Relaxed point defects in Hf2AlN (P63/mmc)

Each is one defect in a periodic cell, named by the atoms that it adds and removes. Nearby atoms may have rearranged, and its site needn't be the most stable one. Unless it was free, the lattice is the bulk crystal's, which may come from another functional.

One interstitial Ru atom (Al18Hf36N18Ru), relaxed in r2SCAN with the lattice free:
73
Lattice="4.8017 8.2888 0 4.7862 -8.2798 0 0 0 -14.2598" pbc="T T T"
N 3.202 -0.028 -14.255
N 6.404 -0.033 -14.251
N 4.819 -2.791 -14.234
N 1.606 2.733 -14.242
N 4.797 2.718 -14.219
N 7.992 2.745 -14.219
N 3.209 5.499 -14.236
N 6.407 5.505 -14.169
N 4.804 8.282 -14.212
Hf 4.805 -4.623 -12.959
Hf 6.4 -1.874 -12.974
Hf 1.614 0.9 -12.968
Hf 4.797 0.887 -12.972
Hf 7.989 0.9 -12.954
Hf 3.196 3.647 -12.968
Hf 3.217 -1.86 -12.936
Hf 6.402 3.65 -12.915
Hf 4.797 6.426 -12.933
Al 4.803 -6.476 -10.678
Al 3.238 -3.706 -10.678
Al 6.395 -3.709 -10.678
Al 1.609 -0.92 -10.678
Al 4.832 -0.944 -10.678
Al 7.97 -0.937 -10.678
Al 3.203 1.814 -10.678
Al 6.384 1.769 -10.678
Al 4.757 4.578 -10.678
Hf 4.805 -4.623 -8.397
Hf 3.217 -1.86 -8.419
Hf 6.4 -1.874 -8.381
Hf 1.614 0.9 -8.387
Hf 4.797 0.887 -8.383
Hf 7.989 0.9 -8.401
Hf 3.196 3.647 -8.388
Hf 6.402 3.65 -8.44
Hf 4.797 6.426 -8.423
N 6.407 5.505 -7.187
N 4.819 -2.791 -7.122
N 3.202 -0.028 -7.101
N 6.404 -0.033 -7.104
N 1.606 2.733 -7.114
N 4.797 2.718 -7.136
N 7.992 2.745 -7.137
N 3.209 5.499 -7.12
N 4.804 8.282 -7.143
Hf 3.179 -3.68 -5.909
Hf 1.57 -0.943 -5.875
Hf 6.393 1.824 -5.854
Hf 4.837 4.576 -5.934
Hf 4.781 -6.459 -5.824
Hf 6.43 -3.736 -5.76
Hf 4.805 -0.973 -5.828
Hf 8.036 -0.931 -5.812
Hf 3.191 1.803 -5.772
Al 4.61 -3.855 -3.548
Al 6.456 -1.749 -3.548
Al 3.032 -1.584 -3.548
Ru 0.817 0.263 -3.548
Al 4.903 0.847 -3.548
Al 7.915 0.904 -3.548
Al 1.565 2.523 -3.548
Al 3.76 3.651 -3.548
Al 6.554 3.683 -3.548
Al 4.762 6.217 -3.548
Hf 4.781 -6.459 -1.272
Hf 6.43 -3.736 -1.336
Hf 4.805 -0.973 -1.268
Hf 8.036 -0.931 -1.283
Hf 3.191 1.803 -1.324
Hf 3.179 -3.68 -1.186
Hf 1.57 -0.943 -1.221
Hf 6.393 1.824 -1.241
Hf 4.837 4.576 -1.161
